Relaxed structures: amorphous Si54Al26La20 oxynitride with 54% N

A learned potential made each cell by melting and quenching, and DFT then relaxed it at 0 K.

A cell of the glass, with its volume free (Al11La8N31O26Si22), relaxed in r2SCAN+rVV10:
98
Lattice="10.6964 0 0 0 10.6964 0 0 0 10.6964" pbc="T T T"
La 7.205 9.574 0.265
N 10.515 2.141 0.434
O 5.119 2.702 0.396
Si 3.597 0.285 0.494
N 2.956 9.323 0.551
Al 4.757 4.385 0.726
Al 8.793 2.627 0.755
Si 9.102 6.719 0.758
O 2.368 1.287 0.894
O 6.344 5.142 0.854
N 10.507 7.627 0.903
O 9.516 5.122 0.987
N 7.326 1.536 1.254
O 9.321 10.026 1.261
Al 1.33 2.608 1.629
N 4.832 0.491 1.686
Si 5.7 1.917 1.757
La 5.029 6.994 1.846
O 8.024 7.181 1.959
Si 10.212 8.876 2
Si 2.445 8.972 2.135
O 2.355 7.339 2.233
O 0.949 9.712 2.247
O 4.083 4.694 2.299
O 6.099 9.028 2.315
O 0.796 4.236 2.442
Si 9.928 4.618 2.51
O 8.955 3.249 2.585
Si 5.044 10.064 2.966
Al 7.632 2.138 3.146
N 5.884 2.716 3.221
N 3.408 9.655 3.343
O 1.39 1.944 3.451
Si 8.712 7.282 3.496
N 9.571 5.787 3.648
N 9.723 8.603 3.582
Al 4.726 4.022 3.816
O 4.624 7.306 4.033
La 1.67 6.306 4.286
La 10.49 0.096 4.362
N 8.218 1.034 4.453
O 5.951 5.181 4.606
N 5.563 10.49 4.575
N 7.498 7.367 4.715
N 3.001 3.952 4.768
Si 2.098 2.485 4.86
Si 5.834 6.795 4.91
Al 3.73 10.314 5.046
Si 7.095 0.062 5.162
O 3.128 1.267 5.374
La 8.462 5.08 5.652
N 0.968 7.908 6.105
N 0.835 2.603 6.168
O 3.465 6.416 6.174
N 0.116 5.341 6.28
Si 7.479 8.114 6.341
Al 3.458 4.695 6.398
N 5.824 7.544 6.481
N 3.383 9.257 6.488
N 0.806 10.606 6.471
N 7.63 9.872 6.553
O 4.942 3.874 6.676
Si 4.139 7.752 6.907
Si 1.663 9.224 6.928
Si -0.001 6.895 7.014
N 8.764 7.231 7.111
Si 0.761 4.059 7.179
Si 0.374 1.298 7.316
O 7.578 3.66 7.297
O 2.33 4.281 7.68
N 9.375 1.264 7.781
La 3.546 1.581 7.904
Si 6.021 3.957 7.857
Si 8.363 10.589 8.08
Al 8.853 2.962 8.415
O 5.591 2.591 8.633
N 10.517 3.775 8.598
N 3.894 7.557 8.577
O 1.803 9.314 8.597
N 0.099 7.006 8.699
N 1.294 1.534 8.787
N 6.003 5.373 8.767
Si 9.19 7.611 8.807
N 8.985 9.311 9.017
O 7.228 0.549 9.137
Si 4.979 6.581 9.431
Al 3.416 9.162 9.401
N 4.199 0.159 9.591
Si 0.69 2.822 9.776
Al 6.579 2.028 9.985
N 7.935 3.339 9.964
N 8.315 6.72 9.986
Al 7.327 5.135 10.089
La 0.422 10.417 10.285
La 1.473 6.115 10.414
O 5.721 7.71 10.367
O 3.962 5.702 10.481
O 1.776 3.711 10.666

A cell of the glass, with its volume free (Al11La9N32O28Si23), relaxed in r2SCAN+rVV10:
103
Lattice="10.894 0 0 0 10.894 0 0 0 10.894" pbc="T T T"
La 8.88 8.431 0.168
N 4.644 5.99 0.265
Si 5.432 7.512 0.291
N 5.82 0.065 0.415
O 1.701 2.546 0.417
Si 7.391 0.657 0.467
La 10.851 0.685 0.649
N 7.697 2.342 0.593
N 10.537 6.804 0.763
Si 1.037 7.803 0.907
Si 4.876 4.4 0.972
Al 7.425 5.452 1.078
Al 2.62 5.624 1.076
N 4.544 8.644 1.135
O 6.89 7.196 1.401
O 8.391 10.744 1.522
N 8.979 4.708 1.6
O 0.45 9.18 1.65
N 0.961 4.726 1.714
N 3.458 4.07 1.801
Si 8.662 3.042 1.904
Si 1.887 3.329 1.905
N 2.277 7.221 1.89
O 6.185 4.539 1.956
Si 10.416 5.578 2.021
Al 5.092 10.179 2.012
N 10.166 2.382 2.058
O 4.001 0.69 2.302
Si 3.716 7.912 2.44
Si 6.374 7.688 3.089
N 1.678 2.263 3.212
N 6.462 9.431 3.239
Al 8.226 10.19 3.22
O 7.814 2.701 3.288
N 4.857 6.945 3.275
Si 0.001 9.347 3.293
Si 0.013 1.791 3.449
N 9.284 8.702 3.403
O 3.587 9.256 3.387
N 10.655 0.09 3.459
N 10.222 6.125 3.601
Al 3.106 1.227 3.728
N 7.38 6.769 4.108
Si 9.003 7.204 4.218
La 5.642 5.111 4.517
N 1.008 8.628 4.506
O 7.929 0.405 4.632
Si 8.327 2.027 4.707
Al 0.502 6.906 4.815
Al 2.621 9.421 4.806
O 2.24 0.218 4.902
O 4.455 1.703 4.886
N 10.051 2.248 4.891
O 1.254 5.464 5.455
La 6.081 10.025 5.686
La 9.788 4.467 5.806
N 9.742 7.025 5.805
N 7.556 2.95 5.861
O 2.885 3.496 6.006
La 0.12 0.044 6.071
N 3.88 6.098 6.067
Si 3.917 2.271 6.305
Si 2.549 5.086 6.342
N 3.739 9.222 6.306
Si 4.136 7.598 6.846
O 5.785 7.777 6.9
O 3.323 1.082 7.225
O 5.104 2.99 7.179
O 9.657 9.274 7.201
Si 6.749 3.315 7.258
Si 9.84 7.629 7.39
N 6.757 5.009 7.509
Si 3.27 10.34 7.637
O 9.343 1.089 7.663
O 2.177 5.116 7.926
O 7.205 9.737 7.886
N 1.66 9.986 7.922
O 0.354 7.134 8.039
N 9.411 4.16 8.182
Al 6.964 7.952 8.196
N 8.552 7.011 8.414
O 3.478 7.415 8.351
Al 8.938 10.402 8.487
Si 9.054 2.465 8.567
Si 8.086 5.309 8.578
N 7.307 2.513 8.729
La 4.595 5.168 8.831
O 4.495 10.4 8.768
Al 1.863 6.802 8.889
Si 1.062 9.718 9.464
Al 6.054 10.038 9.614
N 10.265 9.835 9.743
O 10.03 2.211 9.841
N 6.275 8.175 9.87
O 7.829 10.83 9.911
Si 6.879 3.261 10.242
N 7.436 4.95 10.171
O 1.509 8.222 10.208
La 0.131 4.309 10.267
O 2.082 5.689 10.27
N 5.179 3.337 10.517
O 1.865 10.76 10.465
La 3.712 1.253 10.829

A cell of the glass, with its volume free (Al11La8N31O26Si22), relaxed in r2SCAN+rVV10:
98
Lattice="10.7134 0 0 0 10.7134 0 0 0 10.7134" pbc="T T T"
O 6.564 6.445 0.293
O 9.575 8.102 0.304
Si 10.603 3.737 0.517
O 1.317 4.559 0.723
Si 5.574 9.416 0.9
O 9.358 4.594 1.024
O 6.094 3.767 1.087
Al 2.101 6.093 1.197
N 7.292 9.448 1.239
Si 0.121 0.567 1.32
O 3.451 2.573 1.289
N 3.828 5.396 1.283
Si 5.264 6.445 1.296
O 0.104 2.334 1.442
Al 3.158 0.796 1.461
N 4.692 8.047 1.557
La 7.191 1.485 1.728
La 8.69 6.607 1.983
N 4.626 10.512 2.004
Si 3.568 3.931 2.105
N 9.542 0.063 2.3
N 1.544 0.59 2.314
Al 6.278 4.239 2.806
N 6.162 6.067 2.809
O 1.751 6.788 2.782
Si 8.229 9.762 2.786
Si 4.337 9.084 2.911
Al 1.101 2.365 3.177
O 2.279 3.871 3.219
O 7.375 3.068 3.339
O 4.647 3.801 3.408
N 8.946 8.44 3.589
N 7.191 0.086 3.7
O 2.881 8.884 3.696
O 10.311 3.021 3.877
O 10.09 5.852 3.965
Si 2.468 7.317 4.145
N 5.473 8.633 4.125
La 0.516 9.985 4.125
Si 5.562 6.924 4.175
Al 3.426 4.517 4.537
N 3.898 6.373 4.564
O 1.647 1.622 4.707
Si 10.005 4.329 4.72
Si 6.276 9.981 4.922
O 6.87 6.67 5.212
Al 8.256 8.068 5.227
La 8.043 1.894 5.29
N 1.271 7.631 5.427
N 8.534 4.231 5.51
Si 10.673 6.488 5.486
N 5.119 0.229 5.754
N 0.517 4.888 5.823
N 7.501 9.468 5.986
O 10.206 1.016 6.136
Si 1.139 1.334 6.221
O 3.1 4.209 6.181
Si 7.917 5.618 6.169
N 9.187 6.874 6.286
N 1.752 10.45 6.524
N 6.043 2.868 6.585
Al 3.626 10.436 6.793
Si 1.593 4.204 6.925
Si 5.55 1.319 7.034
Al 1.785 8.672 7.081
N 1.36 2.569 7.377
N 6.896 5.408 7.49
La 4.341 6.014 7.51
N 3.581 8.721 7.542
Al 7.277 9.585 7.756
N 6.968 0.69 7.902
Si 6.377 3.848 7.91
N 4.163 1.027 8.043
N 1.961 5.288 8.25
O 6.155 8.231 8.15
O 0.822 8.019 8.471
La 10.152 1.156 8.698
Si 4.67 8.477 8.862
O 8.542 9.192 8.925
N 4.927 4.109 9.016
Si 0.938 6.366 9.043
N 7.338 3.209 9.226
O 10.151 5.892 9.196
La 8.053 6.757 9.195
Si 7.184 1.479 9.386
La 2.642 3.117 9.536
O 4.238 7.072 9.511
Si 4.464 0.574 9.643
O 0.096 3.061 9.772
N 5.055 9.72 9.991
Si 5.883 3.393 10.229
N 8.403 0.885 10.344
N 5.656 1.629 10.324
Al 0.401 8.596 10.257
O 3.016 0.74 10.397
O 1.43 7.081 10.572
N 0.164 10.388 10.552
Al 8.724 9.766 10.653

A cell of the glass, with its volume free (Al10La8N30O26Si22), relaxed in r2SCAN+rVV10:
96
Lattice="10.6591 0 0 0 10.6591 0 0 0 10.6591" pbc="T T T"
La 8.084 10.631 0.037
Al 4.87 5.491 0.139
N 1.318 2.331 0.498
La 8.69 4.988 0.501
O 1.437 6.374 0.694
La 4.283 9.786 0.716
O 3.768 4.296 0.766
O 9.135 2.09 1.014
O 6.665 3.273 0.962
O 6.13 0.855 1.304
Si 6.639 7.692 1.368
N 5.563 6.359 1.522
Al 9.787 8.476 1.562
N 8.291 7.288 1.747
O 1.85 0.083 1.92
Si 1.547 1.706 2.014
N 9.082 10.117 2.122
Si 6.342 2.184 2.236
Si 1.926 6.815 2.278
N 2.88 8.275 2.33
Al 3.666 3.966 2.453
O 9.58 4.916 2.544
O 5.708 8.595 2.465
Al 9.301 1.291 2.631
O 0.205 1.977 2.925
Al 4.41 7.188 2.891
N 2.607 2.54 3.023
N 2.986 5.661 3.046
N 0.408 7.235 3.013
Si 2.477 9.775 3.147
O 7.683 2.077 3.208
N 5.08 2.794 3.179
Al 9.136 6.5 3.272
N 3.999 10.6 3.381
Si 3.886 1.649 3.777
Si 8.556 9.886 3.755
La 0.545 3.997 4.131
Al 5.412 9.392 4.115
O 7.015 10.058 4.076
N 9.309 8.447 4.222
Si 0.385 8.265 4.433
N 1.293 9.696 4.396
N 9.336 0.581 4.467
N 4.586 7.717 4.711
Al 8.181 1.896 5.025
N 8.656 6.121 5.069
Al 0.223 0.284 5.383
N 9.172 3.38 5.415
N 3.651 1.661 5.501
La 4.184 5.481 5.55
O 2.375 4.001 5.739
Si 9.033 7.654 5.736
O 5.167 9.95 5.838
O 0.948 1.82 5.91
N 0.158 7.662 6.061
Si 9.005 4.891 6.155
Si 2.401 2.502 6.346
Al 4.082 8.48 6.375
Si 4.139 0.353 6.46
N 7.668 1.071 6.653
O 0.113 5.149 6.656
N 8.035 8.52 6.671
O 2.936 9.971 6.891
Si 8.358 10.085 7.047
O 10.037 10.501 7.023
Si 0.958 6.572 7.127
N 2.695 6.905 7.114
O 5.62 5.24 7.191
La 9.715 2.625 7.726
N 8.273 4.716 7.663
N 4.938 1.058 7.8
Si 6.592 0.911 7.95
N 2.479 2.39 8.046
Si 6.875 5.452 8.138
N 4.875 8.229 8.096
N 7.214 10.034 8.469
Si 3.498 7.365 8.638
O 0.654 6.54 8.805
O 7.124 6.917 8.828
Si 3.765 1.661 8.869
Si 6.397 8.426 8.875
La 1.239 10.252 8.86
O 7.077 2.022 9.191
O 3.87 5.995 9.471
O 10.088 1.047 9.575
O 6.325 4.655 9.67
N 2.493 8.307 9.661
O 3.223 0.475 9.812
O 4.631 2.667 9.821
N 10.193 3.779 9.795
La 1.967 4.282 9.825
Si 6.157 3.046 10.08
Si 1.06 7.527 10.149
Si 10.388 2.322 10.623
N 10.531 8.621 10.573
N 6.394 8.681 10.605

A cell of the glass, with its volume free (Al11La8N31O26Si22), relaxed in r2SCAN+rVV10:
98
Lattice="10.8186 0 0 0 10.8186 0 0 0 10.8186" pbc="T T T"
O 1.772 8.645 0.005
O 7.248 2.345 0.124
Al 1.521 1.82 0.303
Si 5.798 3.091 0.263
N 4.855 6.75 0.307
N 4.082 9.828 0.453
Al 1.84 6.919 0.605
Al 5.372 8.509 0.631
Al 9.625 6.027 0.778
N 10.758 1.219 1.014
N 4.914 1.728 0.967
O 0.177 7.001 1.331
N 2.432 2.912 1.453
O 6.145 3.956 1.59
N 8.481 5.462 2.067
Si 4.504 6.774 2.074
Si 3.694 2.088 2.158
N 2.84 6.314 2.152
Al 3.629 9.752 2.299
Al 2.572 4.469 2.46
Si 6.817 5.082 2.522
N 4.911 8.448 2.471
Si 10.462 1.478 2.705
La 7.045 1.674 2.759
O 9.731 3.131 2.778
O 3.629 0.621 2.891
N 5.657 6.089 3.104
N 9.042 0.657 3.167
O 4.119 3.335 3.265
O 2.298 9.235 3.298
Si 9.019 4.473 3.411
La 0.998 7.49 3.609
N 1.327 4.426 3.725
N 7.369 4.072 3.819
N 0.848 1.261 3.86
O 9.756 9.051 4.211
Al 1.43 2.773 4.547
Si 8.816 10.462 4.468
O 5.508 1.692 4.593
N 7.147 10.195 4.592
N 9.708 5.436 4.738
La 6.011 7.977 4.661
Si 4.472 2.941 4.915
Si 0.515 4.963 5.069
La 2.321 10.742 5.162
O 2.991 2.401 5.314
Si 6.834 4.364 5.421
Al 6.172 0.421 5.689
O 1.245 6.245 5.675
O 7.279 5.976 5.822
Si 10.197 8.996 5.846
O 0.429 3.534 5.881
N 5.246 4.074 5.889
O 0.971 8.816 5.921
O 8.041 3.455 6.057
N 9.67 10.607 6.126
Si 8.933 6.135 6.192
O 4.222 8.132 6.177
O 9.237 7.754 6.284
N 4.625 10.717 6.654
N 6.749 1.338 7.152
O 1.067 1.444 7.251
Si 7.783 2.632 7.435
Si 4.616 9.164 7.435
Si 10.285 0.668 7.483
Al 0.278 3.171 7.601
La 2.351 6.948 7.605
Si 5.191 1.094 7.848
N 9.056 5.609 7.763
N 9.46 2.181 7.889
N 4.05 2.326 8.011
O 1.021 4.778 8.029
N 6.217 8.825 8.023
Al 5.021 3.938 8.085
O 6.892 3.711 8.321
N 4.517 5.802 8.34
Al 2.413 1.755 8.557
N 3.32 9.008 8.553
La 6.74 6.587 8.738
O 0 10.524 8.663
O 0.163 7.405 8.874
Si 9.925 6.184 9.055
Si 6.781 9.912 9.254
O 8.298 10.465 9.285
N 5.544 0.347 9.378
N 1.199 2.827 9.54
Si 1.196 4.539 9.666
Si 4.155 5.546 10.025
Si 2.842 9.606 10.023
N 2.686 0.607 10.056
N 4.913 4.031 10.082
N 2.395 5.622 10.221
O 8.832 6.903 10.202
N 10.431 4.964 10.258
La 10.027 9.264 10.275
La 9.383 2.508 10.393
Si 4.419 0.569 10.613
O 6.809 8.979 10.645

A cell of the glass, with its volume free (Al10La8N30O26Si22), relaxed in r2SCAN+rVV10:
96
Lattice="10.6371 0 0 0 10.6371 0 0 0 10.6371" pbc="T T T"
O 8.247 9.857 0.008
O 8.607 7.126 0.092
O 6.214 8.21 0.375
Si 8.204 2.976 0.529
O 8.551 4.663 0.625
N 3.427 2.373 0.673
Si 7.823 8.467 0.743
N 1.014 9.865 0.689
Al 5.137 3.084 0.97
O 1.588 4.586 1.165
La 4.533 6.754 1.388
O 1.614 7.283 1.633
La 9.761 0.391 1.744
Si 2.736 3.578 1.746
N 4.16 4.558 1.921
Si 1.52 8.891 1.969
N 8.288 2.501 2.143
N 6.523 5.542 2.342
Al 8.252 5.342 2.355
N 8.085 8.55 2.405
O 3.155 9.197 2.477
N 5.636 2.754 2.74
O 6.74 0.432 2.866
Si 5.466 4.46 3.108
La 3.904 0.98 3.204
Si 7.037 1.989 3.211
N 2.355 3.036 3.297
N 9.653 4.697 3.266
N 0.405 9.211 3.285
Si 9.237 3.1 3.513
La 1.216 5.699 3.565
O 4.214 6.965 3.562
Al 6.95 9.507 3.599
N 10.4 1.911 3.743
Al 9.376 8.517 3.787
Si 3.801 8.448 3.938
Si 1.363 2.166 4.329
N 5.161 9.422 4.394
O 9.7 6.975 4.511
N 1.907 0.572 4.572
N 7.889 2.593 4.605
N 5.497 4.518 4.81
Si 1.305 9.642 4.783
N 8.357 9.691 4.826
N 2.476 8.421 4.921
O 2.798 5.463 5.419
N 4.773 1.307 5.527
Al 6.974 3.765 5.717
O 1.172 2.915 5.811
Si 5.111 10.358 5.847
Si 4.31 4.983 5.867
Si 9.51 6.122 5.891
La 9.845 1.062 5.979
O 7.105 7.672 6.042
O 0.307 5.361 6.063
N 0.434 9.44 6.25
N 8.166 5.129 6.337
Si 7.686 9.139 6.273
O 3.662 3.586 6.641
Al 1.78 4.436 6.61
O 6.535 10.257 6.719
Si 4.703 2.295 6.89
O 4.074 9.753 7.025
O 9.536 7.25 7.092
La 2.442 7.864 7.142
N 4.939 5.913 7.158
N 6.253 2.95 7.307
Al 6.772 6.451 7.308
Si 10.182 8.695 7.475
O 8.749 9.606 7.531
N 9.397 2.532 7.875
Al 8.803 4.268 7.864
N 2.297 5.515 8.173
N 4.037 1.57 8.356
O 6.683 7.834 8.492
Si 3.942 10.545 8.491
Si 3.953 5.709 8.566
Al 6.11 3.784 8.943
N 7.256 5.204 8.863
N 0.47 8.418 8.869
O 0.201 0.472 8.957
La 7.517 0.72 8.975
Si 10.486 2.104 9.147
O 9.752 5.277 9.087
O 2.581 9.946 9.08
O 1.322 2.842 9.199
O 4.377 4.243 9.366
O 5.18 9.861 9.362
Al 3.062 2.673 9.538
N 4.148 7.165 9.502
Si 5.504 8.212 9.472
Si 1.024 9.832 9.644
Si 8.41 5.706 9.953
La 1.039 6.122 10.126
N 9.438 2.064 10.491
N 6.625 2.781 10.459
